Relaxed structures from a DFT study of these cases:
- a Si dangling bond (backed by one Ge, one O and one Si) with added S near the interface of HfO2/SiO2 on Si0.75Ge0.25(001) strained to Si
- a Si dangling bond (backed by one Ge, one O and one Si) near the interface of HfO2/SiO2 on Si0.75Ge0.25(001) strained to Si

They can include metastable forms and reference structures, such as a clean host or a free molecule. Learned potentials proposed many of the starting structures, and made any amorphous part.

A periodic cell (Ge22H3Hf33O130SSi100, charge +1), relaxed in r2SCAN:
289
Lattice="10.8885 0 0 0 10.8885 0 1.0626 -0.3853 38.1647" pbc="T T T"
O 2.851 2.783 0.093
O 8.318 8.152 0.141
Si 4.06 3.877 0.224
Si 9.487 9.284 0.203
Si 1.601 1.768 0.333
Si 2.01 7.073 0.294
Si 4.077 9.41 0.292
Si 7.214 6.995 0.407
Si 7.515 1.82 0.489
Si 9.154 3.593 0.495
Si 0.254 8.153 1.508
Ge 2.833 0.077 1.555
Si 8.528 0.069 1.64
Si 5.688 2.79 1.616
Si 3.084 5.524 1.642
Ge 5.598 8.199 1.64
Ge 8.311 5.409 1.748
Ge 0.077 2.776 1.778
Si 4.304 1.395 2.951
Ge 1.572 4.236 3.01
Si 9.818 6.809 2.977
Si 1.527 9.539 2.983
Ge 7.031 9.635 2.98
Si 6.923 4.108 3.147
Si 4.344 6.825 3.12
Si 9.774 1.313 3.185
Si 5.625 0.063 4.39
Si 8.354 2.732 4.442
Ge 2.943 2.757 4.373
Si 2.922 8.219 4.383
Ge 8.412 8.184 4.364
Si 0.266 -0.025 4.484
Si 0.217 5.533 4.455
Si 5.659 5.493 4.527
Si 1.597 1.388 5.819
Si 6.985 1.39 5.778
Si 4.268 4.127 5.803
Si 9.751 4.111 5.793
Si 1.575 6.888 5.784
Si 7.05 6.851 5.838
Si 9.749 9.545 5.796
Si 4.295 9.568 5.784
Ge 8.366 0.026 7.166
Si 2.975 0.064 7.183
Si 0.217 2.744 7.185
Ge 5.625 2.747 7.172
Ge 2.91 5.5 7.18
Si 8.433 5.497 7.178
Si 5.665 8.214 7.185
Ge 11.083 8.193 7.208
Si 4.296 1.394 8.603
Si 9.748 1.385 8.57
Si 1.544 4.125 8.571
Ge 7.034 4.147 8.557
Si 4.319 6.84 8.564
Si 9.739 6.821 8.616
Ge 1.576 9.625 8.597
Si 7.018 9.553 8.586
Si 5.695 0.052 9.947
Si 2.947 2.814 9.922
Si 5.665 5.499 9.947
Si 11.046 0.055 10.005
Ge 8.379 2.726 9.99
Si 11.096 5.466 9.979
Ge 2.955 8.19 9.979
Si 8.381 8.2 9.965
Si 1.544 1.499 11.244
Si 4.35 4.122 11.332
Si 9.702 4.156 11.346
Si 7 6.86 11.314
Si 4.367 9.586 11.289
Si 7.013 1.358 11.413
Si 1.559 6.812 11.364
Si 9.715 9.522 11.412
Ge 2.935 0.103 12.521
Ge 11.05 2.794 12.719
Ge 8.287 5.466 12.748
Si 3.067 5.576 12.662
Ge 5.699 8.241 12.749
Si 8.351 -0.01 12.81
Si 5.655 2.735 12.772
Si 11.093 8.134 12.785
Si 1.646 9.591 13.913
Ge 1.79 4.127 13.992
Si 4.304 1.294 14.06
Si 9.762 1.313 14.112
Si 6.931 4.1 14.214
Si 9.6 6.881 14.178
Si 4.268 6.959 14.17
Ge 6.998 9.602 14.367
Si 0.54 0.157 15.337
Si 2.717 2.412 15.285
Si 8.611 2.884 15.354
Si 3.286 8.785 15.365
Si 5.045 10.448 15.44
Si 5.789 5.782 15.489
Si 8.126 7.912 15.632
O 1.545 1.376 15.757
S 1.56 5.618 15.766
O 9.743 3.995 15.886
Si 10.398 5.475 15.884
O 7 6.78 15.975
O 8.08 2.09 16.682
O 3.176 3.115 16.666
O 11.209 10.219 16.747
H 5.288 0.017 16.838
O 2.534 8.657 16.847
O 5.016 5.431 16.883
O 8.878 8.103 17.106
O 10.107 5.814 17.726
Si 1.311 9.323 17.692
O 6.406 3.557 17.965
Si 7.751 2.684 18.152
Si 2.606 3.267 18.172
O 1.034 3.796 18.257
Si 5.246 4.648 18.273
Si 9.804 7.47 18.265
O 11.263 8.129 18.294
O 9.14 3.462 18.599
Si 10.477 4.377 18.733
O 2.713 1.815 18.837
O 3.774 4.199 18.828
O 1.941 10.18 18.901
O 7.318 1.537 19.167
O 5.927 5.543 19.435
O 9.08 7.516 19.714
Si 2.055 0.671 19.753
O 11.441 1.21 20.066
O 6.612 10.052 20.119
O 10.593 4.905 20.223
Si 7.474 0.524 20.41
O 9.081 0.258 20.497
Si 6.368 5.168 20.954
O 2.897 0.476 21.102
Si 10.324 1.004 21.192
O 7.822 4.53 21.22
Si 9.24 7.928 21.311
Hf 5.978 8.785 21.479
O 5.28 4.123 21.582
O 6.36 6.643 21.644
O 10.419 8.909 21.584
O 7.073 1.157 21.826
O 3.248 5.721 21.806
Hf 9.721 4.461 21.943
O 10.008 2.43 21.974
O 4.12 8.207 21.991
O 7.892 8.531 22.098
O 9.357 6.563 22.225
O 2.862 3.098 22.326
Si 3.889 4.333 22.348
O 1.533 7.646 22.297
O 10.882 0.231 22.502
Si 3.005 7.153 22.506
O 5.369 10.256 22.743
Hf 3.15 0.998 22.997
O 11.295 4.776 23.244
Hf 0.662 9.194 23.237
Hf 7.584 6.615 23.449
O 2.536 9.909 23.457
Hf 6.568 0.82 23.718
O 1.544 1.774 23.844
O 4.91 1.949 23.757
O 3.834 4.582 23.998
O 8.862 4.83 24.041
O 6.472 5.001 23.957
Hf 10.405 1.502 24.129
O 8.393 1.961 24.141
O 5.881 7.61 24.145
O 3.348 7.188 24.18
Hf 1.833 3.794 24.309
Hf 4.418 9.165 24.282
O 11.439 7.804 24.782
Hf 10.419 6.003 24.858
O 8.713 7.422 24.911
O 10.628 10.573 24.895
Hf 7.496 3.588 25.15
Hf 5.037 5.912 25.123
O 6.195 10.123 25.062
O 3.695 0.321 25.182
O 10.993 3.059 25.399
O 1.374 5.459 25.576
O 6.586 1.652 25.71
Hf 4.545 2.186 25.892
O 2.707 2.974 26.026
O 5.584 3.997 26.058
Hf 2.139 7.291 26.146
O 3.705 8.745 26.175
O 6.686 6.257 26.46
O 3.747 6.003 26.64
O 9.786 5.974 26.731
O 8.586 9.745 26.665
Hf 8.291 7.564 26.92
Hf 10.505 10.39 26.946
Hf 6.799 10.613 26.93
O 1.444 0.75 26.996
O 7.993 3.74 27.038
O 1.27 9.092 27.007
Hf 3.003 10.446 27.049
O 9.913 1.431 27.171
Hf 0.931 2.689 27.305
O 4.686 0.844 27.49
O 6.491 8.779 27.711
Hf 6.505 4.893 28.031
O 9.97 7.925 28.15
O 1.924 6.869 28.202
O 7.262 1.11 28.347
O 10.385 3.895 28.339
Hf 8.87 2.475 28.524
O 2.245 3.759 28.455
O 4.907 3.622 28.567
Hf 3.366 5.448 28.631
O 8.022 6.155 28.677
Hf 9.954 5.837 28.89
O 5.217 6.353 28.988
O 2.762 9.695 29.004
O 10.612 10.31 29.025
Hf 0.828 8.491 29.124
Hf 5.596 1.856 29.362
O 0.919 1.848 29.49
O 7.297 3.458 29.545
Hf 5.762 8.294 29.544
O 5.402 10.454 29.8
O 3.725 1.483 30.041
Hf 2.352 2.948 30.349
O 11.058 6.923 30.256
O 9.275 1.864 30.415
O 2.897 5.09 30.517
O 7.377 8.179 30.523
Hf 10.896 0.472 30.736
Hf 3.597 10.336 30.663
O 9.538 4.651 30.877
O 4.392 8.444 31.032
O 0.925 9.344 31.032
O 5.849 2.492 31.384
Hf 7.928 3.233 31.542
O 1.944 0.844 31.75
O 1.053 3.672 31.799
Si 10.575 4.491 32.099
Si 7.709 8.389 32.092
O 3.502 3.367 32.214
O 7.073 4.915 32.225
Hf 11.163 7.856 32.295
O 9.878 0.079 32.425
O 2.392 7.197 32.409
O 9.171 7.831 32.356
O 7.46 9.938 32.46
Hf 2.513 5.17 32.608
Si 4.831 2.589 32.664
O 7.806 1.694 32.773
O 11.233 5.801 32.764
O 3.211 9.825 32.843
O 6.496 7.577 32.908
O 4.261 1.106 33.035
Si 8.404 0.233 33.072
Si 2.748 0.464 33.139
O 4.721 5.928 33.089
Hf 4.052 7.937 33.112
O 9.752 3.578 33.201
Si 6.372 5.923 33.242
O 5.438 3.31 33.997
O 11.197 8.707 34.086
O 1.928 0.771 34.46
O 2.434 5.18 34.571
O 8.259 0.055 34.697
O 7.181 5.827 34.657
Si 9.976 3.426 34.864
O 3.412 7.593 34.967
O 11.503 2.875 35.205
O 8.785 2.498 35.404
O 9.636 4.905 35.409
O 9.256 7.461 35.397
O 3.486 2.536 35.481
Si 5.113 2.79 35.526
Si 10.756 8.127 35.519
Si 1.954 1.955 35.58
Si 8.487 6.05 35.612
Si 2.435 6.431 35.594
Si 7.804 1.232 35.707
O 6.192 1.558 35.663
O 11.817 6.961 35.88
O 5.449 3.785 36.78
O 10.82 9.202 36.77
O 1.859 1.275 37.051
O 2.852 5.868 37.068
O 7.881 5.977 37.119
O 8.13 0.776 37.215
H 10.719 3.651 37.345
H 5.795 9.603 37.255
O 4.026 7.927 37.978

A periodic cell (Ge22H3Hf33O130SSi100, charge +2, net moment 1 μB), relaxed in r2SCAN:
289
Lattice="10.8885 0 0 0 10.8885 0 1.0626 -0.3853 38.1647" pbc="T T T"
O 2.842 2.781 0.13
Si 4.049 3.878 0.199
O 8.317 8.148 0.176
Si 9.479 9.284 0.174
Si 1.589 1.765 0.307
Si 2.001 7.062 0.259
Si 4.078 9.405 0.251
Si 7.21 6.986 0.378
Si 7.505 1.813 0.452
Si 9.151 3.586 0.455
Ge 2.83 0.066 1.541
Si 0.253 8.152 1.49
Si 8.516 0.069 1.628
Si 5.686 2.79 1.6
Si 3.069 5.52 1.636
Ge 5.591 8.196 1.629
Ge 8.31 5.389 1.734
Ge 0.059 2.77 1.772
Si 4.299 1.389 2.912
Si 9.814 6.801 2.931
Ge 7.022 9.629 2.948
Ge 1.558 4.224 2.975
Si 1.519 9.533 2.959
Si 6.916 4.101 3.128
Si 4.332 6.821 3.097
Si 9.76 1.306 3.17
Ge 8.406 8.168 4.348
Si 5.612 0.054 4.376
Ge 2.934 2.745 4.361
Si 8.342 2.725 4.434
Si 0.192 5.514 4.436
Si 2.909 8.213 4.37
Si 0.257 -0.034 4.467
Si 5.648 5.485 4.51
Si 6.973 1.375 5.748
Si 1.562 6.861 5.741
Si 1.585 1.377 5.795
Si 4.259 4.116 5.774
Si 9.731 4.104 5.775
Si 7.039 6.84 5.812
Si 9.742 9.528 5.764
Si 4.283 9.56 5.759
Ge 8.349 0.004 7.146
Si 2.963 0.052 7.169
Si 0.208 2.74 7.163
Ge 5.608 2.725 7.156
Ge 2.895 5.483 7.166
Si 8.407 5.482 7.172
Si 5.655 8.206 7.164
Ge 11.066 8.157 7.181
Si 9.731 1.375 8.516
Ge 7 4.128 8.533
Si 4.307 6.829 8.526
Ge 1.57 9.58 8.541
Si 4.286 1.376 8.588
Si 1.537 4.107 8.552
Si 9.719 6.805 8.598
Si 7.001 9.539 8.566
Si 5.679 0.031 9.947
Si 11.028 0.014 9.929
Si 2.944 2.8 9.915
Si 5.622 5.478 9.94
Ge 8.348 2.694 9.961
Si 11.089 5.45 9.961
Ge 2.957 8.178 9.966
Si 8.358 8.188 9.951
Si 1.557 1.399 11.146
Si 9.687 4.113 11.283
Si 1.557 6.808 11.328
Si 6.964 6.839 11.274
Si 4.368 9.555 11.295
Si 6.991 1.342 11.405
Si 4.312 4.122 11.355
Si 9.695 9.542 11.359
Ge 2.934 0.086 12.545
Ge 11.031 2.655 12.583
Ge 8.278 5.455 12.693
Si 2.994 5.557 12.708
Si 11.09 8.169 12.699
Si 8.33 -0.03 12.807
Si 5.652 2.736 12.777
Ge 5.678 8.182 12.777
Ge 1.618 4.064 13.875
Si 1.63 9.57 13.91
Si 9.684 6.833 14.032
Si 4.284 1.322 14.074
Si 9.753 1.302 14.086
Si 6.963 4.096 14.191
Si 4.215 6.928 14.217
Ge 7.041 9.517 14.357
Si 10.877 5.237 15.219
Si 0.526 0.153 15.343
Si 2.643 2.482 15.279
Si 8.7 2.952 15.359
Si 3.265 8.799 15.402
Si 5.076 10.439 15.424
Si 5.81 5.758 15.491
O 1.541 1.37 15.723
Si 8.256 7.808 15.66
O 9.843 4.081 15.773
O 7.049 6.746 15.885
S 1.586 6.059 16.164
O 3.095 3.232 16.622
O 8.175 2.175 16.68
O 11.182 10.237 16.742
H 5.345 0.005 16.816
O 5.082 5.423 16.894
O 2.548 8.784 16.888
O 8.936 8.034 17.119
Si 1.278 9.378 17.746
O 6.467 3.563 17.988
O 10.068 5.864 18.121
Si 7.835 2.714 18.187
Si 2.595 3.336 18.174
O 1.052 3.863 18.282
Si 5.303 4.646 18.3
Si 9.821 7.449 18.378
O 11.246 8.213 18.375
O 9.21 3.457 18.653
O 2.726 1.855 18.777
O 3.82 4.206 18.812
Si 10.507 4.452 18.836
O 1.91 10.265 18.921
O 7.387 1.515 19.139
O 5.957 5.559 19.454
Si 2.068 0.761 19.756
O 9.024 7.691 19.784
O 0.581 1.325 20.095
O 6.666 10.065 20.138
Si 7.523 0.542 20.421
O 10.714 4.746 20.391
O 9.132 0.289 20.545
Si 6.385 5.187 20.982
O 2.937 0.554 21.086
Si 10.373 1.048 21.227
O 7.829 4.527 21.237
Si 9.204 7.983 21.385
Hf 5.993 8.807 21.488
O 5.279 4.152 21.597
O 6.381 6.664 21.667
O 10.379 8.952 21.705
O 7.09 1.192 21.822
O 3.25 5.75 21.824
Hf 9.709 4.465 22.014
O 4.141 8.228 22.035
O 10.009 2.425 22.074
O 9.324 6.581 22.247
O 7.865 8.572 22.202
O 2.852 3.133 22.34
O 1.543 7.69 22.307
Si 3.885 4.36 22.361
O 10.995 0.273 22.507
Si 3.008 7.18 22.527
O 5.382 10.281 22.746
Hf 3.15 1.032 22.997
O 11.291 4.818 23.308
Hf 0.682 9.227 23.277
Hf 7.579 6.643 23.498
O 2.567 9.945 23.464
Hf 6.574 0.847 23.715
O 4.909 1.969 23.761
O 1.569 1.81 23.896
O 3.834 4.601 24.016
O 6.466 5.014 23.976
Hf 10.418 1.533 24.134
O 8.855 4.862 24.107
O 8.395 1.983 24.175
O 3.342 7.205 24.204
O 5.876 7.621 24.192
Hf 1.838 3.826 24.337
Hf 4.428 9.188 24.288
O 11.455 7.822 24.814
Hf 10.425 6.028 24.898
O 8.726 7.451 24.95
O 10.625 10.591 24.898
Hf 5.034 5.926 25.141
O 6.206 10.144 25.06
O 3.703 0.347 25.21
Hf 7.495 3.607 25.173
O 10.987 3.08 25.42
O 1.374 5.477 25.631
O 6.576 1.666 25.725
Hf 4.541 2.206 25.898
O 2.708 3.005 26.059
O 5.583 4.015 26.088
Hf 2.148 7.316 26.164
O 3.707 8.773 26.188
O 6.693 6.268 26.481
O 3.754 6.024 26.667
O 8.59 9.762 26.685
O 9.779 5.986 26.77
Hf 6.806 -0.256 26.924
Hf 8.287 7.582 26.944
Hf 10.508 10.412 26.945
O 1.441 0.772 27.009
O 1.268 9.113 27.024
O 7.987 3.751 27.068
Hf 3.006 10.473 27.056
O 9.911 1.448 27.184
Hf 0.925 2.711 27.309
O 4.678 0.878 27.516
O 6.488 8.799 27.718
Hf 6.497 4.909 28.047
O 1.928 6.893 28.228
O 9.964 7.936 28.179
O 7.257 1.118 28.36
O 10.378 3.903 28.366
Hf 8.863 2.485 28.529
O 2.229 3.781 28.479
O 4.893 3.646 28.598
Hf 3.363 5.465 28.64
O 8.011 6.162 28.709
Hf 9.943 5.846 28.902
O 5.21 6.372 29.009
O 2.757 9.708 29.015
O 10.607 10.326 29.034
Hf 0.824 8.505 29.127
Hf 5.586 1.867 29.355
O 0.912 1.857 29.512
Hf 5.758 8.31 29.542
O 7.282 3.457 29.561
O 5.392 10.46 29.812
O 3.72 1.492 30.065
O 11.052 6.933 30.279
O 9.26 1.87 30.435
Hf 2.348 2.956 30.351
O 2.895 5.106 30.537
O 7.374 8.192 30.526
Hf 10.886 0.482 30.736
Hf 3.589 10.344 30.665
O 9.52 4.654 30.9
O 4.388 8.45 31.048
O 0.921 9.354 31.041
O 5.844 2.484 31.398
Hf 7.916 3.229 31.538
O 1.937 0.848 31.766
O 1.046 3.681 31.808
Si 10.566 4.495 32.108
Si 7.697 8.401 32.092
O 3.491 3.372 32.229
O 7.065 4.915 32.232
Hf 11.148 7.856 32.271
O 9.871 0.079 32.437
O 2.377 7.205 32.421
O 9.157 7.844 32.38
O 7.441 9.949 32.466
Hf 2.499 5.176 32.594
Si 4.821 2.591 32.662
O 7.8 1.707 32.81
O 11.218 5.804 32.782
O 6.486 7.584 32.912
O 3.212 9.83 32.864
Si 8.396 0.238 33.067
Si 2.743 0.466 33.144
O 4.251 1.12 33.077
O 4.71 5.932 33.097
Hf 4.045 7.943 33.096
O 9.753 3.574 33.218
Si 6.359 5.931 33.231
O 5.43 3.318 33.999
O 11.205 8.704 34.085
O 1.919 0.771 34.471
O 2.415 5.17 34.575
O 8.254 0.047 34.701
O 7.171 5.832 34.656
Si 9.968 3.425 34.863
O 3.41 7.594 34.98
O 11.493 2.881 35.231
O 8.789 2.496 35.441
O 9.628 4.899 35.431
O 9.256 7.459 35.418
O 3.478 2.539 35.516
Si 5.103 2.791 35.509
Si 10.76 8.12 35.5
Si 1.944 1.962 35.568
Si 8.481 6.049 35.589
Si 2.43 6.431 35.572
Si 7.795 1.229 35.688
O 6.184 1.565 35.68
O 11.82 6.971 35.917
O 5.436 3.789 36.777
O 10.802 9.208 36.76
O 1.842 1.277 37.05
O 2.849 5.848 37.056
O 7.867 5.978 37.109
O 8.104 0.753 37.208
H 5.792 9.597 37.215
H 10.749 3.673 37.333
O 4.028 7.915 37.979

A periodic cell (Ge22H3Hf33O130SSi100, charge +3), relaxed in r2SCAN:
289
Lattice="10.8885 0 0 0 10.8885 0 1.0626 -0.3853 38.1647" pbc="T T T"
O 2.852 2.796 0.147
Si 4.061 3.891 0.198
O 8.331 8.161 0.195
Si 9.493 9.297 0.174
Si 1.597 1.782 0.31
Si 2.016 7.077 0.258
Si 4.092 9.424 0.265
Si 7.224 6.998 0.382
Si 7.519 1.829 0.452
Si 9.166 3.606 0.461
Si 0.27 8.169 1.506
Ge 2.843 0.085 1.567
Si 8.529 0.086 1.641
Si 5.701 2.806 1.614
Si 3.083 5.536 1.647
Ge 5.607 8.214 1.651
Ge 0.071 2.792 1.792
Ge 8.327 5.404 1.758
Si 4.315 1.41 2.932
Ge 1.575 4.246 2.993
Si 9.83 6.822 2.951
Si 1.53 9.551 2.981
Ge 7.037 9.65 2.967
Si 6.928 4.117 3.148
Si 4.343 6.838 3.114
Si 9.77 1.325 3.187
Si 5.629 0.077 4.41
Ge 2.951 2.767 4.395
Si 2.924 8.233 4.397
Ge 8.423 8.193 4.383
Si 0.269 -0.011 4.491
Si 8.355 2.744 4.461
Si 0.209 5.536 4.47
Si 5.662 5.505 4.532
Si 1.596 1.398 5.825
Si 6.989 1.4 5.786
Si 4.277 4.142 5.807
Si 9.748 4.12 5.804
Si 1.576 6.892 5.78
Si 7.05 6.861 5.84
Si 4.295 9.58 5.791
Si 9.758 9.558 5.799
Ge 8.371 0.033 7.194
Si 2.974 0.074 7.203
Si 0.22 2.757 7.205
Ge 5.628 2.757 7.2
Ge 2.911 5.507 7.206
Si 8.43 5.507 7.198
Si 5.669 8.227 7.201
Ge 11.086 8.2 7.231
Si 4.292 1.403 8.619
Si 9.752 1.397 8.582
Si 1.544 4.133 8.589
Ge 7.037 4.157 8.572
Si 9.736 6.83 8.63
Si 4.323 6.852 8.572
Ge 1.576 9.633 8.608
Si 7.019 9.559 8.602
Si 2.946 2.821 9.949
Si 5.696 0.062 9.967
Si 11.046 0.062 10.034
Ge 8.382 2.735 10.024
Si 5.665 5.509 9.975
Si 11.096 5.477 10.001
Ge 2.956 8.198 10.007
Si 8.381 8.208 9.99
Si 1.54 1.507 11.263
Si 7.003 6.867 11.334
Si 4.372 9.593 11.304
Si 7.01 1.365 11.434
Si 4.35 4.129 11.352
Si 9.704 4.17 11.366
Si 1.556 6.822 11.383
Si 9.713 9.528 11.433
Ge 2.936 0.108 12.55
Ge 11.05 2.803 12.75
Si 3.063 5.581 12.684
Si 8.348 -0.004 12.834
Si 5.656 2.745 12.797
Ge 8.288 5.476 12.786
Si 11.087 8.136 12.813
Ge 5.703 8.25 12.779
Si 1.645 9.591 13.925
Ge 1.785 4.142 14.017
Si 4.306 1.302 14.081
Si 9.761 1.317 14.127
Si 6.931 4.106 14.238
Si 9.605 6.883 14.212
Si 4.262 6.968 14.184
Ge 6.997 9.613 14.389
Si 2.715 2.424 15.306
Si 0.539 0.157 15.361
Si 8.614 2.886 15.384
Si 3.284 8.794 15.39
Si 5.781 5.79 15.517
Si 5.048 10.462 15.467
O 1.543 1.381 15.748
Si 8.127 7.923 15.658
S 1.557 5.637 15.763
O 9.751 3.999 15.874
Si 10.392 5.484 15.938
O 6.996 6.792 15.97
O 8.083 2.085 16.695
O 3.17 3.135 16.673
O 11.212 10.213 16.754
H 5.303 0.032 16.86
O 5 5.444 16.895
O 2.53 8.657 16.855
O 8.88 8.111 17.116
O 10.103 5.815 17.718
Si 1.31 9.321 17.718
O 6.417 3.581 17.929
Si 7.745 2.691 18.17
Si 2.608 3.268 18.192
O 1.037 3.805 18.255
Si 5.251 4.654 18.29
Si 9.798 7.476 18.288
O 11.263 8.12 18.293
O 9.146 3.461 18.59
O 2.712 1.804 18.819
O 3.782 4.194 18.837
Si 10.482 4.367 18.76
O 1.944 10.181 18.91
O 7.283 1.556 19.177
O 5.938 5.549 19.436
O 9.067 7.518 19.719
Si 2.059 0.676 19.767
O 0.559 1.219 20.065
O 6.612 10.055 20.111
O 10.593 4.923 20.23
Si 7.472 0.526 20.411
O 9.084 0.28 20.458
Si 6.374 5.178 20.964
O 2.91 0.482 21.102
Si 10.318 1.014 21.184
O 7.826 4.532 21.208
Si 9.235 7.94 21.322
Hf 5.975 8.798 21.486
O 5.282 4.133 21.579
O 6.368 6.656 21.642
O 10.423 8.917 21.562
O 7.088 1.15 21.832
O 3.248 5.726 21.8
O 10.005 2.442 21.959
Hf 9.714 4.468 21.962
O 4.12 8.212 21.981
O 7.892 8.55 22.105
O 9.352 6.574 22.228
O 2.866 3.103 22.321
Si 3.889 4.34 22.347
O 1.532 7.654 22.288
O 10.862 0.236 22.495
Si 3.003 7.159 22.5
O 5.358 10.271 22.743
Hf 3.154 1.006 23.003
O 11.297 4.788 23.242
Hf 0.661 9.2 23.229
Hf 7.581 6.632 23.457
O 2.532 9.917 23.452
Hf 6.568 0.826 23.724
O 1.54 1.78 23.835
O 4.913 1.96 23.759
O 3.833 4.589 23.996
O 8.863 4.837 24.034
O 6.472 5.013 23.955
Hf 10.402 1.507 24.126
O 8.392 1.973 24.139
O 5.877 7.622 24.141
O 3.345 7.196 24.174
Hf 1.833 3.801 24.304
Hf 4.412 9.173 24.281
O 11.439 7.811 24.774
Hf 10.42 6.011 24.857
O 8.716 7.432 24.913
O 10.629 10.579 24.89
Hf 7.495 3.596 25.148
Hf 5.034 5.921 25.119
O 6.19 10.129 25.061
O 3.69 0.33 25.178
O 10.99 3.069 25.392
O 1.373 5.465 25.575
O 6.586 1.659 25.713
Hf 4.545 2.199 25.892
O 2.703 2.981 26.021
O 5.583 4.007 26.057
Hf 2.136 7.3 26.139
O 3.701 8.753 26.173
O 6.685 6.264 26.456
O 3.744 6.011 26.639
O 9.783 5.977 26.73
O 8.585 9.751 26.662
Hf 6.798 -0.272 26.927
Hf 8.288 7.572 26.918
Hf 10.502 10.399 26.937
O 1.44 0.76 26.997
O 7.99 3.745 27.038
O 1.264 9.099 27.001
Hf 2.999 10.456 27.041
O 9.91 1.439 27.163
Hf 0.925 2.699 27.292
O 4.68 0.854 27.491
O 6.495 8.779 27.709
Hf 6.499 4.9 28.024
O 9.967 7.927 28.149
O 1.912 6.87 28.198
O 7.258 1.111 28.348
O 10.381 3.897 28.342
Hf 8.864 2.479 28.514
O 2.239 3.762 28.454
O 4.9 3.624 28.563
Hf 3.359 5.455 28.62
O 8.018 6.155 28.677
Hf 9.95 5.842 28.878
O 5.21 6.356 28.987
O 2.757 9.693 28.995
O 10.607 10.315 29.022
Hf 0.825 8.497 29.111
Hf 5.589 1.858 29.347
O 0.913 1.851 29.497
O 7.288 3.458 29.542
Hf 5.763 8.295 29.536
O 5.391 10.445 29.791
O 3.724 1.482 30.05
Hf 2.35 2.948 30.339
O 11.048 6.933 30.261
O 9.263 1.865 30.417
O 2.891 5.099 30.516
O 7.378 8.183 30.523
Hf 3.587 10.332 30.649
Hf 10.889 0.477 30.726
O 9.529 4.648 30.884
O 4.391 8.442 31.035
O 0.932 9.35 31.025
O 5.851 2.483 31.384
Hf 7.923 3.23 31.526
O 1.941 0.848 31.756
O 1.054 3.677 31.799
Si 10.574 4.493 32.095
Si 7.705 8.4 32.088
O 3.502 3.375 32.212
O 7.076 4.913 32.232
Hf 11.156 7.856 32.263
O 9.878 0.079 32.427
O 2.387 7.203 32.411
O 9.166 7.845 32.374
O 7.45 9.949 32.46
Hf 2.509 5.176 32.584
Si 4.829 2.592 32.653
O 7.811 1.709 32.798
O 11.228 5.804 32.765
O 3.22 9.832 32.849
O 6.495 7.583 32.91
Si 8.404 0.24 33.06
Si 2.751 0.468 33.134
O 4.257 1.124 33.07
O 4.719 5.932 33.092
Hf 4.055 7.944 33.089
O 9.764 3.579 33.212
Si 6.369 5.93 33.23
O 5.436 3.319 33.992
O 11.214 8.7 34.079
O 1.933 0.775 34.467
O 2.422 5.177 34.567
O 8.263 0.054 34.696
O 7.18 5.834 34.658
Si 9.98 3.431 34.856
O 3.419 7.6 34.974
O 11.503 2.884 35.232
O 8.801 2.503 35.438
O 9.639 4.904 35.429
O 9.264 7.465 35.422
O 3.489 2.543 35.52
Si 5.114 2.795 35.504
Si 10.77 8.123 35.497
Si 1.955 1.965 35.564
Si 8.491 6.052 35.588
Si 2.44 6.437 35.566
Si 7.807 1.237 35.684
O 6.196 1.573 35.681
O 11.831 6.976 35.92
O 5.445 3.793 36.777
O 10.813 9.212 36.761
O 1.854 1.288 37.055
O 2.866 5.865 37.055
O 7.886 5.984 37.116
O 8.118 0.768 37.21
H 5.806 9.621 37.232
H 10.769 3.701 37.343
O 4.046 7.932 37.993
